Relaxed surfaces of TaNi6Te2 (Cmmm)

Miller indices refer to the conventional cell with roughly a = 5.2 Å, b = 19.4 Å, c = 5.2 Å. A slab's termination, or an adsorbate's site, needn't be the most stable one. Unless it was free, the lattice is the bulk crystal's, which may come from another functional.

A (010) slab (24 Ni, 4 Ta and 8 Te atoms), relaxed in r2SCAN:
36
Lattice="5.2427 0 0 0 5.2478 0 0 0 31.916" pbc="T T F"
Te 2.621 0 7.549
Ni 0 0 7.638
Te 0 2.624 7.556
Ni 1.33 1.329 9.349
Ni 3.913 1.329 9.349
Ni 1.33 3.918 9.349
Ni 3.913 3.918 9.349
Ta 0 0 11.075
Ni 2.621 0 11.097
Ni 0 2.624 11.097
Ta 2.621 2.624 11.111
Ni 1.31 1.307 12.848
Ni 3.933 1.307 12.848
Ni 1.31 3.941 12.848
Ni 3.933 3.941 12.848
Te 2.621 0 14.621
Te 0 2.624 14.612
Ni 0 0 14.752
Ni 0 2.624 17.164
Te 0 0 17.304
Te 2.621 2.624 17.295
Ni 1.31 1.317 19.068
Ni 3.933 1.317 19.068
Ni 1.31 3.931 19.068
Ni 3.933 3.931 19.068
Ni 0 0 20.819
Ta 2.621 0 20.805
Ta 0 2.624 20.841
Ni 2.621 2.624 20.819
Ni 1.33 1.294 22.567
Ni 3.913 1.294 22.567
Ni 1.33 3.953 22.567
Ni 3.913 3.953 22.567
Ni 0 2.624 24.278
Te 0 0 24.36
Te 2.621 2.624 24.367
